Relaxed structures from a DFT study of a single Rh adatom at an A step (with a square microfacet) of Rh(111)

They can include metastable forms and reference structures, such as a clean host or a free molecule. Learned potentials proposed many of the starting structures, and made any amorphous part.

A clean slab (Rh80, net moment 2.5 μB), relaxed in r2SCAN+rVV10 with the first 40 atoms held:
80
Lattice="10.7147 0 0 0 11.0444 0 0 0 24.2" pbc="T T F"
Rh 0 1.299 2
Rh 2.679 1.299 2
Rh 5.357 1.299 2
Rh 8.036 1.299 2
Rh 1.339 10.07 2.459
Rh 4.018 10.07 2.459
Rh 6.697 10.07 2.459
Rh 9.375 10.07 2.459
Rh 0 7.796 2.919
Rh 2.679 7.796 2.919
Rh 5.357 7.796 2.919
Rh 8.036 7.796 2.919
Rh 1.339 5.522 3.378
Rh 4.018 5.522 3.378
Rh 6.697 5.522 3.378
Rh 9.375 5.522 3.378
Rh 0 3.248 3.837
Rh 2.679 3.248 3.837
Rh 5.357 3.248 3.837
Rh 8.036 3.248 3.837
Rh 1.339 0.974 4.297
Rh 4.018 0.974 4.297
Rh 6.697 0.974 4.297
Rh 9.375 0.974 4.297
Rh 0 9.745 4.756
Rh 2.679 9.745 4.756
Rh 5.357 9.745 4.756
Rh 8.036 9.745 4.756
Rh 1.339 7.471 5.216
Rh 4.018 7.471 5.216
Rh 6.697 7.471 5.216
Rh 9.375 7.471 5.216
Rh 0 5.197 5.675
Rh 2.679 5.197 5.675
Rh 5.357 5.197 5.675
Rh 8.036 5.197 5.675
Rh 1.339 2.924 6.134
Rh 4.018 2.924 6.134
Rh 6.697 2.924 6.134
Rh 9.375 2.924 6.134
Rh 0 0.651 6.578
Rh 2.679 0.651 6.578
Rh 5.357 0.651 6.578
Rh 8.036 0.651 6.578
Rh 1.339 9.436 7.029
Rh 4.018 9.436 7.029
Rh 6.697 9.436 7.029
Rh 9.375 9.436 7.029
Rh 0 7.17 7.492
Rh 2.679 7.17 7.492
Rh 5.357 7.17 7.492
Rh 8.036 7.17 7.492
Rh 1.339 4.894 7.921
Rh 4.018 4.894 7.921
Rh 6.697 4.894 7.921
Rh 9.375 4.894 7.921
Rh 0 2.59 8.382
Rh 2.679 2.59 8.382
Rh 5.357 2.59 8.382
Rh 8.036 2.59 8.382
Rh 1.339 0.319 8.929
Rh 4.018 0.319 8.929
Rh 6.697 0.319 8.929
Rh 9.375 0.319 8.929
Rh 0 9.115 9.292
Rh 2.679 9.115 9.292
Rh 5.357 9.115 9.292
Rh 8.036 9.115 9.292
Rh 1.339 6.823 9.75
Rh 4.018 6.823 9.75
Rh 6.697 6.823 9.75
Rh 9.375 6.823 9.75
Rh 0 4.566 10.19
Rh 2.679 4.566 10.19
Rh 5.357 4.566 10.19
Rh 8.036 4.566 10.19
Rh 1.339 2.347 10.592
Rh 4.018 2.347 10.592
Rh 6.697 2.347 10.592
Rh 9.375 2.347 10.592

A clean slab (Rh80), relaxed in PBEsol with the first 40 atoms held:
80
Lattice="10.692 0 0 0 11.0211 0 0 0 24.1489" pbc="T T F"
Rh 0 1.297 1.996
Rh 2.673 1.297 1.996
Rh 5.346 1.297 1.996
Rh 8.019 1.297 1.996
Rh 1.337 10.049 2.454
Rh 4.01 10.049 2.454
Rh 6.683 10.049 2.454
Rh 9.355 10.049 2.454
Rh 0 7.78 2.913
Rh 2.673 7.78 2.913
Rh 5.346 7.78 2.913
Rh 8.019 7.78 2.913
Rh 1.337 5.511 3.371
Rh 4.01 5.511 3.371
Rh 6.683 5.511 3.371
Rh 9.355 5.511 3.371
Rh 0 3.241 3.829
Rh 2.673 3.241 3.829
Rh 5.346 3.241 3.829
Rh 8.019 3.241 3.829
Rh 1.337 0.972 4.288
Rh 4.01 0.972 4.288
Rh 6.683 0.972 4.288
Rh 9.355 0.972 4.288
Rh 0 9.725 4.746
Rh 2.673 9.725 4.746
Rh 5.346 9.725 4.746
Rh 8.019 9.725 4.746
Rh 1.337 7.455 5.205
Rh 4.01 7.455 5.205
Rh 6.683 7.455 5.205
Rh 9.355 7.455 5.205
Rh 0 5.186 5.663
Rh 2.673 5.186 5.663
Rh 5.346 5.186 5.663
Rh 8.019 5.186 5.663
Rh 1.337 2.917 6.122
Rh 4.01 2.917 6.122
Rh 6.683 2.917 6.122
Rh 9.355 2.917 6.122
Rh 0 0.652 6.561
Rh 2.673 0.652 6.561
Rh 5.346 0.652 6.561
Rh 8.019 0.652 6.561
Rh 1.337 9.418 7.006
Rh 4.01 9.418 7.006
Rh 6.683 9.418 7.006
Rh 9.355 9.418 7.006
Rh 0 7.157 7.47
Rh 2.673 7.157 7.47
Rh 5.346 7.157 7.47
Rh 8.019 7.157 7.47
Rh 1.337 4.885 7.897
Rh 4.01 4.885 7.897
Rh 6.683 4.885 7.897
Rh 9.355 4.885 7.897
Rh 0 2.584 8.363
Rh 2.673 2.584 8.363
Rh 5.346 2.584 8.363
Rh 8.019 2.584 8.363
Rh 1.337 0.319 8.906
Rh 4.01 0.319 8.906
Rh 6.683 0.319 8.906
Rh 9.355 0.319 8.906
Rh 0 9.095 9.261
Rh 2.673 9.095 9.261
Rh 5.346 9.095 9.261
Rh 8.019 9.095 9.261
Rh 1.337 6.808 9.718
Rh 4.01 6.808 9.718
Rh 6.683 6.808 9.718
Rh 9.355 6.808 9.718
Rh 0 4.561 10.155
Rh 2.673 4.561 10.155
Rh 5.346 4.561 10.155
Rh 8.019 4.561 10.155
Rh 1.337 2.353 10.562
Rh 4.01 2.353 10.562
Rh 6.683 2.353 10.562
Rh 9.355 2.353 10.562

A clean slab (Rh80), relaxed in RPBE with the first 40 atoms held:
80
Lattice="10.9002 0 0 0 11.2357 0 0 0 24.6191" pbc="T T F"
Rh 0 1.322 2.035
Rh 2.725 1.322 2.035
Rh 5.45 1.322 2.035
Rh 8.175 1.322 2.035
Rh 1.363 10.244 2.502
Rh 4.088 10.244 2.502
Rh 6.813 10.244 2.502
Rh 9.538 10.244 2.502
Rh 0 7.931 2.969
Rh 2.725 7.931 2.969
Rh 5.45 7.931 2.969
Rh 8.175 7.931 2.969
Rh 1.363 5.618 3.437
Rh 4.088 5.618 3.437
Rh 6.813 5.618 3.437
Rh 9.538 5.618 3.437
Rh 0 3.305 3.904
Rh 2.725 3.305 3.904
Rh 5.45 3.305 3.904
Rh 8.175 3.305 3.904
Rh 1.363 0.991 4.371
Rh 4.088 0.991 4.371
Rh 6.813 0.991 4.371
Rh 9.538 0.991 4.371
Rh 0 9.914 4.839
Rh 2.725 9.914 4.839
Rh 5.45 9.914 4.839
Rh 8.175 9.914 4.839
Rh 1.363 7.601 5.306
Rh 4.088 7.601 5.306
Rh 6.813 7.601 5.306
Rh 9.538 7.601 5.306
Rh 0 5.287 5.773
Rh 2.725 5.287 5.773
Rh 5.45 5.287 5.773
Rh 8.175 5.287 5.773
Rh 1.363 2.974 6.241
Rh 4.088 2.974 6.241
Rh 6.813 2.974 6.241
Rh 9.538 2.974 6.241
Rh 0 0.665 6.682
Rh 2.725 0.665 6.682
Rh 5.45 0.665 6.682
Rh 8.175 0.665 6.682
Rh 1.363 9.602 7.137
Rh 4.088 9.602 7.137
Rh 6.813 9.602 7.137
Rh 9.538 9.602 7.137
Rh 0 7.298 7.612
Rh 2.725 7.298 7.612
Rh 5.45 7.298 7.612
Rh 8.175 7.298 7.612
Rh 1.363 4.98 8.046
Rh 4.088 4.98 8.046
Rh 6.813 4.98 8.046
Rh 9.538 4.98 8.046
Rh 0 2.632 8.524
Rh 2.725 2.632 8.524
Rh 5.45 2.632 8.524
Rh 8.175 2.632 8.524
Rh 1.363 0.324 9.074
Rh 4.088 0.324 9.074
Rh 6.813 0.324 9.074
Rh 9.538 0.324 9.074
Rh 0 9.274 9.436
Rh 2.725 9.274 9.436
Rh 5.45 9.274 9.436
Rh 8.175 9.274 9.436
Rh 1.363 6.939 9.905
Rh 4.088 6.939 9.905
Rh 6.813 6.939 9.905
Rh 9.538 6.939 9.905
Rh 0 4.652 10.349
Rh 2.725 4.652 10.349
Rh 5.45 4.652 10.349
Rh 8.175 4.652 10.349
Rh 1.363 2.4 10.768
Rh 4.088 2.4 10.768
Rh 6.813 2.4 10.768
Rh 9.538 2.4 10.768
